Relaxed surfaces of Cu3Au4 (I4/mmm)

Miller indices refer to the conventional cell with roughly a = 3.1 Å, c = 23.3 Å. A slab's termination, or an adsorbate's site, needn't be the most stable one. Unless it was free, the lattice is the bulk crystal's, which may come from another functional.

A (001) slab with H added as an adsorbate (Au16Cu12H), relaxed in RPBE with the first 20 atoms held:
29
Lattice="5.9151 0 0 0 5.9151 0 0 0 24.803" pbc="T T F"
Au 0 0 5.872
Au 2.958 0 5.872
Au 0 2.958 5.872
Au 2.958 2.958 5.872
Cu 1.479 1.479 7.574
Cu 4.436 1.479 7.574
Cu 1.479 4.436 7.574
Cu 4.436 4.436 7.574
Cu 0 0 9.032
Cu 2.958 0 9.032
Cu 0 2.958 9.032
Cu 2.958 2.958 9.032
Au 1.479 1.479 10.765
Au 4.436 1.479 10.765
Au 1.479 4.436 10.765
Au 4.436 4.436 10.765
Au 0 0 12.928
Au 2.958 0 12.928
Au 0 2.958 12.928
Au 2.958 2.958 12.928
Cu 1.43 1.479 14.696
Cu 4.485 1.479 14.696
Cu 1.466 4.436 14.684
Cu 4.45 4.436 14.684
Au 2.958 0.01 16.37
Au 2.958 2.947 16.37
Au 0 0.042 16.504
Au 0 2.916 16.504
H 0 4.436 17.424

A (001) slab with H added as an adsorbate (Au16Cu12H), relaxed in RPBE with the first 16 atoms held:
29
Lattice="5.9151 0 0 0 5.9151 0 0 0 24.803" pbc="T T F"
Au 0 0 5.869
Au 2.958 0 5.869
Au 0 2.958 5.869
Au 2.958 2.958 5.869
Cu 1.479 1.479 7.597
Cu 4.436 1.479 7.597
Cu 1.479 4.436 7.597
Cu 4.436 4.436 7.597
Au 0 0 9.375
Au 2.958 0 9.375
Au 0 2.958 9.375
Au 2.958 2.958 9.375
Au 1.479 1.479 11.538
Au 4.436 1.479 11.538
Au 1.479 4.436 11.538
Au 4.436 4.436 11.538
Cu 0.015 0.001 13.228
Cu 2.941 0.001 13.229
Cu 2.986 2.958 13.312
Cu 5.885 2.958 13.312
Cu 1.477 1.414 14.727
Cu 1.477 4.503 14.727
Cu 4.436 1.351 14.756
Cu 4.436 4.566 14.756
Au 2.969 2.96 16.329
Au 5.902 2.959 16.33
Au 2.982 0.002 16.614
Au 5.886 0.002 16.616
H 1.476 0.012 17.582
